Relaxed crystal structures

Ca4CoO5 (R-3m), relaxed in r2SCAN+U:
{"group": "R-3m", "cell": {"a": 3.331, "c": 80.233}, "sites": [["O", "3a", 0, 0, 0], ["Ca", "6c", 0, 0, 0.0447], ["O", "6c", 0, 0, 0.097], ["Ca", "6c", 0, 0, 0.1492], ["O", "6c", 0, 0, 0.2015], ["Ca", "6c", 0, 0, 0.2538], ["O", "6c", 0, 0, 0.3055], ["Co", "6c", 0, 0, 0.3471], ["O", "6c", 0, 0, 0.3955], ["Ca", "6c", 0, 0, 0.4477], ["O", "3b", 0, 0, 0.5]]}

Sr4CoO5 (P21/m), relaxed in r2SCAN+U:
{"group": "P2_1/m", "cell": {"a": 3.629, "b": 3.733, "c": 23.859, "beta": 86.44}, "sites": [["Co", "2e", 0.4136, 0.25, 0.0415], ["O", "2e", 0.7092, 0.25, 0.9676], ["O", "2e", 0.4113, 0.25, 0.1259], ["Sr", "2e", 0.1058, 0.25, 0.8788], ["Sr", "2e", 0.3584, 0.25, 0.2308], ["O", "2e", 0.1384, 0.25, 0.77], ["O", "2e", 0.3163, 0.25, 0.3384], ["Sr", "2e", 0.184, 0.25, 0.6618], ["Sr", "2e", 0.272, 0.25, 0.4461], ["O", "2e", 0.2279, 0.25, 0.554]]}

Ba4CoO5 (Cmcm), relaxed in r2SCAN+U:
{"group": "Cmcm", "cell": {"a": 3.945, "b": 49.763, "c": 3.93}, "sites": [["Ba", "4c", 0, 0.0547, 0.25], ["Ba", "4c", 0, 0.1667, 0.25], ["Ba", "4c", 0, 0.2778, 0.25], ["Ba", "4c", 0, 0.3886, 0.25], ["Co", "4c", 0, 0.4796, 0.25], ["O", "4c", 0, 0.111, 0.25], ["O", "4c", 0, 0.2222, 0.25], ["O", "4c", 0, 0.3332, 0.25], ["O", "4c", 0, 0.4421, 0.25], ["O", "4c", 0, 0.517, 0.25]]}
